Relaxed surfaces of La4Rh3 (I-43d)

Miller indices refer to the conventional cell with roughly a = 8.9 Å. A slab's termination, or an adsorbate's site, needn't be the most stable one. Unless it was free, the lattice is the bulk crystal's, which may come from another functional.

A (110) slab (16 La and 12 Rh atoms), relaxed in r2SCAN+rVV10 with the first 11 atoms held:
28
Lattice="7.7319 0 0 -2.5773 7.2897 0 0 0 27.477" pbc="T T F"
Rh 3.222 0.456 11.766
La -0.284 5.066 11.859
La 4.871 2.626 12.555
La 3.582 6.271 12.555
La 1.005 1.421 13.25
Rh 1.933 4.1 13.344
Rh -1.933 5.467 14.133
Rh 5.799 1.367 14.922
La 1.005 6.888 15.016
La -0.437 3.645 15.711
La 3.429 3.645 15.711
La 6.138 3.332 8.703
La 2.72 6.734 8.78
Rh 0.423 5.188 9.137
La 1.343 0.167 9.389
Rh 4.283 1.601 9.61
La 2.301 3.429 10.222
Rh 4.736 5.285 10.19
Rh 7.036 1.538 10.72
La 4.926 6.841 16.278
Rh 2.063 1.36 16.93
Rh 1.925 5.465 17.532
La 5.039 1.504 18.058
Rh 5.874 4.204 18.059
Rh -0.14 0.422 18.917
La -0.226 6.431 18.904
La 0.892 2.876 18.967
La 3.869 5.242 19.531

A (211) slab (24 La and 18 Rh atoms), relaxed in r2SCAN+rVV10 with the first 14 atoms held:
42
Lattice="7.7319 0 0 0 12.6261 0 0 0 25.9571" pbc="T T F"
La 4.871 8.774 11.465
La 1.005 10.165 11.465
La 2.141 3.157 11.866
La 6.007 3.157 11.866
Rh 0.644 0.789 12.322
Rh 4.51 5.524 12.322
Rh 7.088 8.68 13.233
Rh 3.222 10.259 13.233
La 2.293 7.009 13.287
La 6.159 11.93 13.287
Rh 4.51 1.578 13.689
Rh 0.644 4.735 13.689
La 2.293 0 14.492
La 6.159 6.313 14.492
La 2.732 1.85 7.915
La 6.598 4.463 7.915
La 0.107 8.994 8.164
La 3.973 9.946 8.164
Rh 5.751 7.321 8.958
Rh 1.885 11.618 8.958
La 7.266 0.645 9.519
Rh 4.456 2.596 9.454
Rh 0.59 3.717 9.454
La 3.4 5.668 9.519
Rh 2.164 8.193 9.834
Rh 6.03 10.746 9.834
La 7.509 6.425 10.854
La 3.643 12.514 10.854
La 7.497 2.379 14.979
La 3.631 3.934 14.979
La 0.941 9.383 15.812
La 4.807 9.556 15.812
Rh 3.171 6.917 16.03
Rh 7.037 12.022 16.03
Rh 2.14 2.299 16.728
Rh 6.006 4.014 16.728
Rh 6.827 7.508 16.856
Rh 2.961 11.431 16.856
La 4.754 0.987 16.969
La 0.888 5.326 16.969
La 0.913 0.291 17.957
La 4.779 6.022 17.957

A (321) slab (40 La and 30 Rh atoms), relaxed in r2SCAN+rVV10 with the first 28 atoms held:
70
Lattice="7.7319 0 0 -2.5773 19.2868 0 0 0 28.8853" pbc="T T F"
Rh 0.644 14.293 12.223
La 4.871 6.281 12.592
La 3.582 15.924 12.592
La 3.582 10.18 12.714
Rh 4.51 2.927 12.82
La 1.005 7.647 12.855
Rh 1.933 18.081 13.416
La -0.284 16.38 13.907
Rh 0.644 1.894 14.013
La 2.293 4.203 14.048
Rh -0.644 5.855 14.311
Rh 0.644 10.677 14.311
La -1.725 13.087 14.311
La 2.141 13.087 14.311
Rh 3.222 7.405 14.609
La 6.159 9.036 14.978
La 4.871 18.68 14.978
La 6.159 3.292 15.1
La 3.582 0.759 15.241
Rh 4.51 15.326 15.206
Rh 4.51 11.193 15.802
La 2.293 9.492 16.293
Rh 0.644 14.293 16.399
La 2.293 16.602 16.434
Rh 3.222 3.788 16.697
La 0.852 6.199 16.697
La 4.718 6.199 16.697
Rh -0.644 18.254 16.697
La 2.692 0.891 7.959
La 6.656 3.044 8.171
La 4.549 18.215 9.05
La 0.299 7.174 9.316
Rh 4.642 0.86 9.389
La 4.133 8.196 9.571
Rh 0.481 1.735 9.727
Rh 5.892 5.485 9.818
Rh 3.526 15.886 9.838
La 3.535 3.707 10.187
La 2.475 13.08 10.277
La -1.569 14.626 10.44
La 1.1 17.178 10.398
Rh 1.935 9.353 10.646
Rh 2.301 6.154 10.897
Rh 6.135 8.459 11.384
Rh -1.784 17.36 11.393
La -0.169 4.142 11.497
La -0.397 10.974 11.589
La 2.107 0.703 11.902
Rh 4.512 12.841 11.916
La 5.97 0.803 11.994
Rh 6.283 0.85 17.111
La -0.266 11.672 17.201
La -1.504 15.684 17.345
La 1.115 2.115 17.392
La 3.554 13.243 17.478
Rh 6.75 4.095 17.626
Rh -0.731 8.677 17.673
Rh 3.906 0.049 18.202
Rh 2.965 7.877 18.455
La 4.757 2.724 18.737
La 4.723 10.009 18.943
Rh 2.16 11.487 19.032
Rh 5.934 13.058 19.141
Rh 3.278 15.865 19.1
La 4.536 18.37 19.052
La 0.963 9.037 19.691
La 0.762 13.894 19.818
La 0.77 17.683 19.902
Rh -1.323 16.048 20.08
La 4.519 14.33 20.978

A (332) slab (48 La and 36 Rh atoms), relaxed in r2SCAN+rVV10 with the first 32 atoms held:
84
Lattice="12.6261 0 0 0 14.8055 0 0 0 28.1095" pbc="T T F"
La 9.47 4.779 12.369
La 3.157 12.182 12.369
La 3.852 3.593 12.579
La 8.774 10.996 12.579
La 0 2.167 12.676
La 0 9.57 12.676
Rh 4.735 0.336 12.788
Rh 7.891 7.739 12.788
Rh 3.946 6.393 13.026
Rh 8.68 13.796 13.026
Rh 7.102 3.701 13.502
La 0.696 5.612 13.53
Rh 5.524 11.104 13.502
La 11.93 13.015 13.53
La 9.47 1.415 14.272
La 3.157 8.817 14.272
La 2.461 0.228 14.482
La 10.165 7.631 14.482
La 6.313 6.205 14.579
La 6.313 13.608 14.579
Rh 11.048 4.374 14.692
Rh 1.578 11.777 14.692
Rh 2.367 3.028 14.93
Rh 10.259 10.431 14.93
Rh 11.837 0.336 15.406
La 5.617 2.247 15.434
Rh 0.789 7.739 15.406
La 7.009 9.65 15.434
La 3.157 5.452 16.176
La 9.47 12.855 16.176
La 8.774 4.266 16.386
La 3.852 11.669 16.386
La 7.048 7.261 7.985
La 5.578 14.663 7.985
La 3.748 4.259 8.593
La 8.878 11.661 8.593
La 8.248 2.944 8.694
La 4.378 10.346 8.694
Rh 4.86 7.137 9.256
Rh 7.766 14.54 9.256
Rh 8.851 5.508 9.516
Rh 3.775 12.911 9.516
Rh 5.398 2.65 9.596
Rh 7.228 10.053 9.596
La 11.903 4.502 9.662
La 0.723 11.905 9.662
La 2.914 0.792 10.454
La 9.712 8.195 10.454
La 2.213 7.145 10.605
La 10.413 14.548 10.605
Rh 1.591 4.111 10.785
Rh 11.035 11.514 10.785
Rh 10.085 2.488 10.929
La 6.359 5.41 10.926
Rh 2.542 9.891 10.929
La 6.267 12.813 10.926
Rh 11.819 6.92 11.579
Rh 0.807 14.322 11.579
La 6.994 1.477 11.708
La 5.632 8.88 11.708
La 0.063 2.936 16.369
La 12.563 10.339 16.369
Rh 8.036 0.871 16.627
Rh 4.59 8.274 16.627
Rh 8.526 7.282 16.767
Rh 4.1 14.685 16.767
Rh 5.725 4.499 17.082
Rh 6.901 11.902 17.082
La 11.654 6.404 17.507
La 0.972 13.807 17.507
La 3.177 2.275 18.17
La 6.265 6.765 18.25
La 9.45 9.677 18.17
La 6.362 14.168 18.25
La 10.312 0.873 18.324
Rh 10.796 3.567 18.343
La 2.314 8.275 18.324
Rh 1.83 10.97 18.343
Rh 1.486 5.102 18.379
Rh 11.14 12.505 18.379
Rh 0.643 1.54 18.757
Rh 11.984 8.942 18.757
La 0.158 3.868 20.14
La 12.468 11.271 20.14
